Relaxed surfaces of BaLa3Sr2Te6 (P-4m2)

Miller indices refer to the conventional cell with roughly a = 6.5 Å, c = 19.7 Å. A slab's termination, or an adsorbate's site, needn't be the most stable one. Unless it was free, the lattice is the bulk crystal's, which may come from another functional.

A (001) slab with Ba2Te2 beyond the crystal's formula (Ba4La6Sr4Te14), relaxed in PBEsol:
28
Lattice="6.5272 0 0 0 6.5272 0 0 0 35.5982" pbc="T T F"
Te 3.264 0 7.883
Ba 3.264 3.264 7.995
Ba 0 0 8.075
Te 0 3.264 8.166
Sr 3.264 0 11.268
Te 3.264 3.264 11.346
Te 0 0 11.405
La 0 3.264 11.412
La 0 0 14.629
Te 3.264 0 14.568
Te 0 3.264 14.597
Sr 3.264 3.264 14.574
Te 0 0 17.799
La 3.264 0 17.813
La 0 3.264 17.785
Te 3.264 3.264 17.799
La 0 0 20.969
Te 3.264 0 21.001
Te 0 3.264 21.031
Sr 3.264 3.264 21.025
Te 0 0 24.194
La 3.264 0 24.186
Sr 0 3.264 24.33
Te 3.264 3.264 24.252
Te 3.264 0 27.432
Ba 0 0 27.524
Ba 3.264 3.264 27.603
Te 0 3.264 27.715

A (001) slab with La4Sr2Te6 beyond the crystal's formula (Ba2La10Sr6Te18), relaxed in PBEsol:
36
Lattice="6.5272 0 0 0 6.5272 0 0 0 41.8366" pbc="T T F"
Te 3.264 0 7.8
Te 0 3.264 7.795
Sr 3.264 3.264 7.951
La 0 0 8.146
La 3.264 0 11.098
La 0 3.264 11.081
Te 3.264 3.264 11.12
Te 0 0 11.174
La 0 0 14.286
Te 3.264 0 14.343
Te 0 3.264 14.339
Sr 3.264 3.264 14.336
Te 0 0 17.515
Te 3.264 3.264 17.544
La 3.264 0 17.564
Sr 0 3.264 17.649
Te 3.264 0 20.823
Ba 0 0 20.918
Ba 3.264 3.264 20.918
Te 0 3.264 21.013
Sr 3.264 0 24.187
Te 0 0 24.322
La 0 3.264 24.273
Te 3.264 3.264 24.293
Te 3.264 0 27.498
Te 0 3.264 27.493
Sr 3.264 3.264 27.501
La 0 0 27.55
Te 0 0 30.662
La 0 3.264 30.738
Te 3.264 3.264 30.717
La 3.264 0 30.756
La 0 0 33.691
Sr 3.264 3.264 33.885
Te 3.264 0 34.042
Te 0 3.264 34.037

A (001) slab with Ba5La3Te10 beyond the crystal's formula (Ba12La24Sr14Te52), relaxed in PBEsol:
102
Lattice="9.2308 0 0 0 9.2308 0 0 0 55.1875" pbc="T T F"
Te 6.923 2.308 6.804
Te 2.308 6.923 7.803
Ba 4.681 0.065 7.9
Ba 9.166 4.55 7.9
Ba 9.149 0.082 7.995
Ba 4.697 4.533 7.995
Te 2.308 2.308 8.255
Te 6.923 6.923 8.255
Sr 2.308 6.923 11.182
Te 4.634 0.018 11.297
Te 9.213 4.597 11.297
Te 9.205 0.026 11.407
La 2.308 2.308 11.407
Te 4.641 4.59 11.407
La 6.923 6.923 11.407
Sr 4.631 0.015 14.515
Sr 9.215 4.6 14.515
La 9.212 0.018 14.62
Te 2.308 2.308 14.596
Te 6.923 2.308 14.592
La 4.634 4.597 14.62
Te 2.308 6.923 14.565
Te 6.923 6.923 14.596
Te 0 0 17.789
La 2.308 2.308 17.798
La 6.923 2.308 17.812
Te 0.002 4.618 17.769
Te 4.615 4.616 17.789
La 2.308 6.923 17.808
La 6.923 6.923 17.798
Te 4.613 9.229 17.769
La 0 0.001 20.95
La 4.616 4.615 20.95
Sr 4.616 0 21
Te 2.308 2.308 21.035
Te 6.923 2.308 21.03
Sr 0 4.615 21
Te 2.308 6.923 21.02
Te 6.923 6.923 21.035
Te 0 0 24.188
Te 4.615 0 24.217
La 6.923 2.308 24.229
Te 0 4.615 24.217
Te 4.615 4.616 24.188
La 2.308 6.923 24.225
Sr 2.308 2.308 24.329
Sr 6.923 6.923 24.328
Te 6.923 2.308 27.497
Te 2.308 6.923 27.492
Ba 0 0 27.594
Ba 4.615 0 27.594
Ba 0 4.615 27.594
Ba 4.616 4.615 27.594
Te 2.308 2.308 27.695
Te 6.923 6.923 27.691
Sr 6.923 2.308 30.86
Sr 2.308 6.923 30.859
Te 0 0 31
Te 4.615 0 30.971
La 2.308 2.308 30.963
Te 0 4.615 30.971
Te 4.615 4.615 31
La 6.923 6.923 30.958
La 0 -0.001 34.238
Sr 4.616 0 34.187
Te 2.308 2.308 34.167
Te 6.923 2.308 34.153
Sr 0 4.616 34.187
La 4.616 4.616 34.238
Te 2.308 6.923 34.152
Te 6.923 6.923 34.158
Te 0 0 37.399
Te 4.613 0.002 37.418
La 2.308 2.308 37.379
La 6.923 2.308 37.39
Te 0.002 4.613 37.418
Te 4.615 4.615 37.399
La 2.308 6.923 37.389
La 6.923 6.923 37.376
Te 2.308 2.308 40.623
Te 6.923 2.308 40.591
La 4.634 4.634 40.567
Te 2.308 6.923 40.591
Te 6.923 6.923 40.596
La 9.212 9.212 40.567
Sr 9.215 4.631 40.673
Sr 4.631 9.215 40.673
La 6.923 2.308 43.781
Te 4.641 4.641 43.78
La 2.308 6.923 43.781
Te 9.205 9.205 43.78
Te 9.213 4.633 43.89
Te 4.634 9.213 43.89
Sr 2.308 2.308 44.006
Te 6.923 2.308 46.932
Te 2.308 6.923 46.932
Ba 4.697 4.697 47.193
Ba 9.149 9.149 47.193
Ba 9.166 4.681 47.288
Ba 4.681 9.166 47.288
Te 2.308 2.308 47.384
Te 6.923 6.923 48.384

A (001) slab with Ba2Sr4Te8 beyond the crystal's formula (Ba8La18Sr16Te44), relaxed in PBEsol:
86
Lattice="9.2308 0 0 0 9.2308 0 0 0 48.6667" pbc="T T F"
Te 2.209 2.209 7.818
Te 7.022 7.022 7.818
Sr 4.615 0 7.877
Sr 0 4.615 7.877
La 0 0 8.047
Te 6.988 2.242 8.024
Te 2.242 6.988 8.024
Te 4.615 0 11.138
Sr 2.333 2.333 11.099
La 6.878 2.353 11.142
Te 0 4.615 11.138
Te 4.615 4.615 11.123
La 2.353 6.878 11.142
Sr 6.898 6.898 11.099
Te 0 0 11.187
Te 6.925 2.306 14.409
Te 2.306 6.925 14.409
Ba 4.615 0 14.531
Ba 0 4.615 14.531
Ba 4.615 4.615 14.536
Ba 0 0 14.575
Te 2.306 2.306 14.602
Te 6.925 6.925 14.602
Sr 6.923 2.308 17.818
Sr 2.308 6.923 17.818
Te 0 0 17.946
Te 4.615 0 17.9
La 2.309 2.309 17.891
Te 0 4.615 17.9
Te 4.615 4.615 17.935
La 6.921 6.921 17.891
Sr 4.615 0 21.113
Te 2.308 2.308 21.1
Te 6.923 2.308 21.114
Sr 0 4.615 21.113
Te 2.308 6.923 21.114
Te 6.923 6.923 21.1
La 0 0 21.169
La 4.615 4.615 21.164
Te 0 0 24.333
Te 4.615 0 24.333
La 2.308 2.308 24.307
Te 0 4.615 24.333
Te 4.615 4.615 24.333
La 6.923 6.923 24.307
La 6.923 2.308 24.359
La 2.308 6.923 24.359
La 0 0 27.497
La 4.615 4.615 27.503
Sr 4.615 0 27.554
Te 2.308 2.308 27.552
Te 6.923 2.308 27.567
Sr 0 4.615 27.554
Te 2.308 6.923 27.567
Te 6.923 6.923 27.552
Te 0 0 30.72
Te 4.615 4.615 30.731
Te 4.615 0 30.767
Sr 2.308 2.308 30.849
La 6.921 2.309 30.775
Te 0 4.615 30.767
La 2.309 6.921 30.775
Sr 6.923 6.923 30.849
Ba 0 0 34.092
Ba 4.615 0 34.136
Te 6.925 2.306 34.065
Ba 0 4.615 34.136
Ba 4.615 4.615 34.131
Te 2.306 6.925 34.065
Te 2.306 2.306 34.257
Te 6.925 6.925 34.257
Te 0 0 37.48
Te 4.615 0 37.529
La 2.353 2.353 37.525
Te 0 4.615 37.529
Te 4.615 4.615 37.544
La 6.878 6.878 37.525
Sr 6.898 2.333 37.567
Sr 2.333 6.898 37.567
La 0 0 40.619
Te 2.242 2.242 40.643
Te 6.988 6.988 40.643
Sr 4.615 0 40.789
Te 7.022 2.209 40.849
Sr 0 4.615 40.789
Te 2.209 7.022 40.849

A (001) slab with La6Sr4Te12 beyond the crystal's formula (Ba4La18Sr12Te36), relaxed in PBEsol:
70
Lattice="9.2308 0 0 0 9.2308 0 0 0 41.8366" pbc="T T F"
Sr 4.615 0 7.861
Te 2.242 2.242 7.933
Te 6.992 2.239 7.923
Sr 0 4.615 7.861
Te 2.239 6.992 7.923
Te 6.989 6.989 7.933
La 0 0 8.105
Te 4.615 4.615 11.016
Te 4.615 0 11.093
La 2.324 2.324 11.103
La 6.906 2.325 11.11
Te 0 4.615 11.093
La 2.325 6.906 11.11
La 6.907 6.907 11.103
Te 0 0 11.172
La 0 0 14.332
Sr 4.615 0 14.328
Te 2.312 2.312 14.347
Te 6.919 2.312 14.324
Sr 0 4.615 14.328
La 4.615 4.615 14.276
Te 2.312 6.919 14.324
Te 6.919 6.919 14.347
Te 0 0 17.543
Te 4.615 0 17.545
La 6.922 2.309 17.511
Te 0 4.615 17.545
Te 4.615 4.615 17.52
La 2.309 6.922 17.511
Sr 2.309 2.309 17.63
Sr 6.922 6.922 17.63
Te 6.923 2.308 20.794
Te 2.308 6.923 20.794
Ba 0 0 20.918
Ba 4.615 0 20.918
Ba 0 4.615 20.918
Ba 4.615 4.615 20.918
Te 2.308 2.308 21.042
Te 6.923 6.923 21.042
Sr 6.922 2.309 24.207
Sr 2.309 6.922 24.207
Te 0 0 24.293
Te 4.615 0 24.292
La 2.309 2.309 24.326
Te 0 4.615 24.292
Te 4.615 4.615 24.316
La 6.922 6.922 24.326
La 0 0 27.505
Sr 4.615 0 27.509
Te 2.312 2.312 27.512
Te 6.919 2.312 27.49
Sr 0 4.615 27.509
Te 2.312 6.919 27.49
Te 6.919 6.919 27.512
La 4.615 4.615 27.561
Te 0 0 30.664
Te 4.615 0 30.744
La 2.325 2.325 30.727
La 6.907 2.324 30.734
Te 0 4.615 30.744
La 2.324 6.907 30.734
La 6.906 6.906 30.727
Te 4.615 4.615 30.821
La 0 0 33.731
Te 2.239 2.239 33.914
Te 6.989 2.242 33.904
Te 2.242 6.989 33.904
Te 6.992 6.992 33.914
Sr 4.615 0 33.975
Sr 0 4.615 33.975
